Relaxed point defects in BAs (P63mc)

Each is one defect in a periodic cell, named by the atoms that it adds and removes. Nearby atoms may have rearranged, and its site needn't be the most stable one. Unless it was free, the lattice is the bulk crystal's, which may come from another functional.

One interstitial H atom (As36B36H, charge +1), loosely relaxed in r2SCAN+rVV10:
73
Lattice="10.1012 0 0 5.0506 8.7479 0 0 0 11.073" pbc="T T T"
B 3.37 0.008 0.003
B 6.738 0.028 0.006
B 5.052 2.92 0.002
B 11.775 2.916 0.004
B 8.433 3.001 0.026
B 3.366 5.789 0.004
B 6.802 5.849 0.031
B 10.107 0.165 0.065
As 3.376 0.007 2.062
As 6.742 0.011 2.065
As 10.101 0.008 2.095
As 1.693 2.918 2.064
As 5.06 2.92 2.062
As 8.426 2.935 2.078
As 3.382 5.829 2.064
As 6.75 5.838 2.081
As 10.12 5.844 2.059
B 11.798 4.866 2.748
B 3.379 1.952 2.751
B 6.746 1.957 2.753
B 10.112 1.961 2.762
B 5.066 4.864 2.75
B 8.442 4.878 2.757
B 6.748 7.788 2.754
B 10.114 7.788 2.751
B 13.47 7.779 2.75
As 3.375 1.952 4.837
As 6.744 1.954 4.839
As 10.109 1.951 4.849
As 5.062 4.864 4.835
As 8.436 4.872 4.836
As 11.794 4.864 4.834
As 6.742 7.786 4.843
As 10.112 7.787 4.838
As 13.473 7.78 4.84
B 0 0.001 5.539
B 3.374 0.009 5.53
B 6.741 0.011 5.531
B 1.69 2.922 5.531
B 5.057 2.922 5.53
B 8.424 2.929 5.527
B 3.374 5.833 5.521
B 6.747 5.837 5.516
B 10.114 5.844 5.53
As 3.378 0.003 7.59
As 6.743 0.007 7.593
As 1.688 2.918 7.59
As 5.059 2.917 7.59
As 8.432 2.928 7.584
As 3.37 5.821 7.578
As 6.764 5.825 7.568
As 10.12 5.84 7.59
As 5.058 8.746 7.61
B 5.07 6.772 8.245
B 1.689 0.971 8.276
B 5.056 0.975 8.283
B 8.421 0.989 8.282
B 3.37 3.88 8.281
B 6.743 3.889 8.273
B 10.11 3.897 8.283
B 8.431 6.807 8.277
B 11.802 6.811 8.279
As 5.095 6.582 10.307
As 1.699 0.984 10.354
As 5.048 0.979 10.371
As 8.354 1.097 10.368
As 3.357 3.856 10.37
As 6.727 3.898 10.363
As 10.117 3.92 10.369
As 8.451 6.819 10.364
As 11.819 6.825 10.364
H 14.442 8.095 10.522
B 10.136 5.861 11.072

One interstitial H atom (As36B36H, atomic moments summing to 0.6 μB), loosely relaxed in r2SCAN+rVV10:
73
Lattice="10.1012 0 0 5.0506 8.7479 0 0 0 11.073" pbc="T T T"
B 8.423 2.943 0.001
B 11.776 2.927 -0.001
B 10.101 0.296 0.112
As 6.728 5.859 2.049
As 10.105 5.853 2.046
As 13.482 5.858 2.045
As 3.37 0.017 2.057
As 6.738 0.017 2.058
As 10.105 0.083 2.112
As 5.053 2.928 2.055
As 8.42 2.94 2.064
As 11.788 2.939 2.063
B 3.372 1.965 2.749
B 6.739 1.966 2.749
B 5.056 4.877 2.737
B 8.421 4.888 2.737
B 11.795 4.889 2.735
B 6.734 7.809 2.744
B 10.107 7.797 2.747
B 13.48 7.812 2.742
B 10.106 2.003 2.803
As 3.367 1.961 4.837
As 6.738 1.961 4.837
As 5.052 4.872 4.823
As 8.426 4.876 4.821
As 11.781 4.874 4.82
As 6.735 7.794 4.834
As 10.103 7.794 4.836
As 13.47 7.794 4.833
As 10.102 1.973 4.869
B 3.364 0.017 5.532
B 6.735 0.018 5.531
B 10.1 0.014 5.544
B 5.05 2.931 5.532
B 8.414 2.938 5.539
B 11.786 2.936 5.539
B 6.742 5.84 5.502
B 10.101 5.849 5.525
B 13.458 5.84 5.502
As 3.366 0.011 7.595
As 6.739 0.011 7.595
As 5.052 2.925 7.597
As 8.422 2.924 7.595
As 11.783 2.921 7.596
As 6.756 5.821 7.55
As 10.104 5.841 7.589
As 13.451 5.819 7.55
As 5.052 8.743 7.618
B 5.049 6.752 8.206
B 1.677 0.978 8.294
B 5.05 0.979 8.285
B 8.42 0.98 8.295
B 3.36 3.888 8.287
B 6.739 3.89 8.286
B 10.1 3.898 8.285
B 8.414 6.812 8.274
B 11.787 6.811 8.273
As 5.047 6.31 10.165
As 1.691 1.018 10.38
As 5.05 0.975 10.373
As 8.402 1.026 10.381
As 3.338 3.861 10.376
As 6.756 3.871 10.378
As 10.101 3.904 10.373
As 8.41 6.819 10.36
As 11.792 6.818 10.36
H 5.001 7.889 10.848
B 3.36 0.016 11.07
B 6.744 0.017 11.07
B 5.05 2.924 11.067
B 6.771 5.8 11.067
B 13.431 5.783 11.061
B 10.101 5.86 11.056

One interstitial H atom (As76B76H, charge -1), relaxed in r2SCAN+rVV10:
153
Lattice="-3.3671 -5.832 11.073 -8.4177 -2.916 -11.073 1.6835 -14.5799 0" pbc="T T T"
B -6.736 -17.498 -11.061
As -6.735 -17.494 -8.999
As -6.734 -11.657 -9.004
As -8.418 -8.745 -9.005
As -6.734 -5.834 -9.009
B -6.727 -15.554 -8.309
B -6.735 -9.715 -8.315
B -8.419 -6.805 -8.316
B -6.735 -3.879 -8.308
H -5.042 -16.517 -7.191
As -3.401 -15.572 -6.25
As -6.703 -15.57 -6.25
As -8.416 -12.643 -6.227
As -5.05 -12.627 -6.23
As -6.736 -9.717 -6.228
As -8.415 -6.8 -6.227
As -5.059 -6.799 -6.227
As -6.735 -3.85 -6.248
B -6.746 -17.502 -5.53
B -8.407 -14.587 -5.536
B -5.049 -14.564 -5.529
B -6.734 -11.659 -5.536
B -3.364 -11.66 -5.537
B -8.419 -8.745 -5.534
B -5.048 -8.744 -5.537
B -6.735 -5.819 -5.533
B -5.036 -2.922 -5.529
As -8.419 -20.409 -3.47
As -6.737 -17.495 -3.475
As -8.416 -14.577 -3.478
As -5.05 -14.572 -3.474
As -1.683 -14.577 -3.475
As -10.1 -11.663 -3.47
As -6.735 -11.659 -3.472
As -3.366 -11.66 -3.474
As -8.416 -8.743 -3.47
As -5.05 -8.743 -3.473
As -6.734 -5.829 -3.475
As -3.369 -5.829 -3.473
As -5.047 -2.915 -3.474
B -6.731 -19.437 -2.777
B -8.416 -16.52 -2.779
B -5.049 -16.52 -2.785
B -10.097 -13.609 -2.779
B -6.733 -13.604 -2.778
B -3.363 -13.604 -2.779
B -8.415 -10.688 -2.778
B -5.048 -10.688 -2.781
B -1.683 -10.686 -2.782
B -10.1 -7.773 -2.775
B -6.73 -7.77 -2.776
B -3.365 -7.772 -2.779
B -5.049 -4.856 -2.78
B -1.681 -4.859 -2.78
B -3.365 -1.94 -2.777
As -10.099 -19.436 -0.692
As -6.73 -19.44 -0.691
As -8.414 -16.521 -0.693
As -5.047 -16.522 -0.695
As -1.681 -16.523 -0.691
As -10.099 -13.606 -0.698
As -6.731 -13.605 -0.693
As -3.362 -13.606 -0.693
As 0.005 -13.606 -0.691
As -8.415 -10.691 -0.691
As -5.047 -10.693 -0.693
As -1.68 -10.69 -0.696
As -10.097 -7.775 -0.685
As -6.727 -7.776 -0.691
As -3.362 -7.775 -0.691
As 0.004 -7.773 -0.693
As -5.048 -4.859 -0.696
As -1.68 -4.861 -0.692
B -8.417 -20.407 0.01
B -10.099 -17.494 0.005
B -6.732 -17.496 0.004
B -3.367 -17.497 0.004
B -8.417 -14.578 0.003
B -5.049 -14.58 0.003
B -1.681 -14.58 0.005
B -10.1 -11.669 0.002
B -6.733 -11.664 0.005
B -3.364 -11.664 0.004
B -0.002 -11.661 0
B -8.41 -8.75 0.01
B -5.046 -8.75 0.006
B -1.68 -8.748 0.004
B -6.727 -5.831 0.001
B -3.367 -5.832 0.005
B 0.003 -5.831 0.004
B -1.683 -2.918 0.005
As -8.418 -20.405 2.072
As -6.731 -17.491 2.066
As -3.368 -17.491 2.068
As -8.416 -14.575 2.066
As -5.051 -14.577 2.065
As -1.685 -14.576 2.068
As -6.734 -11.663 2.068
As -3.367 -11.663 2.067
As -0.004 -11.657 2.06
As -8.415 -8.748 2.072
As -5.045 -8.747 2.069
As -1.681 -8.744 2.068
As -6.727 -5.828 2.06
As -3.365 -5.831 2.069
As -1.684 -2.916 2.068
B -6.745 -21.388 2.765
B -8.418 -18.458 2.756
B -5.049 -18.467 2.757
B -0.007 -15.553 2.757
B -6.734 -15.549 2.756
B -3.37 -15.55 2.757
B -8.42 -12.636 2.757
B -5.053 -12.636 2.754
B -1.686 -12.63 2.756
B -6.727 -9.722 2.757
B -3.365 -9.719 2.758
B -0.001 -9.717 2.757
B -5.049 -6.802 2.757
B -1.682 -6.803 2.758
B -3.369 -3.889 2.757
As -5.053 -18.476 4.845
As -1.686 -18.472 4.844
As -3.372 -15.554 4.844
As -0.008 -15.556 4.844
As -6.734 -15.55 4.843
As -5.052 -12.637 4.841
As -1.68 -12.631 4.844
As -6.727 -9.724 4.844
As -3.363 -9.721 4.846
As -5.058 -6.804 4.846
As -1.683 -6.806 4.845
B -5.059 -20.42 5.54
B -3.37 -17.497 5.537
B -5.051 -14.578 5.537
B -1.687 -14.579 5.535
B -6.732 -11.667 5.537
B -3.366 -11.667 5.536
B -5.043 -8.751 5.538
B -1.676 -8.749 5.54
B -3.367 -5.835 5.538
B -1.686 -2.92 5.538
As -3.368 -17.494 7.601
As -5.051 -14.576 7.599
As -1.684 -14.575 7.599
As -3.366 -11.661 7.598
As -5.05 -8.745 7.602
As -3.367 -5.83 7.602
B -3.367 -19.438 8.297
B -1.684 -16.519 8.293
B -3.365 -13.604 8.292
B -3.364 -7.775 8.296
As -3.365 -7.775 10.384
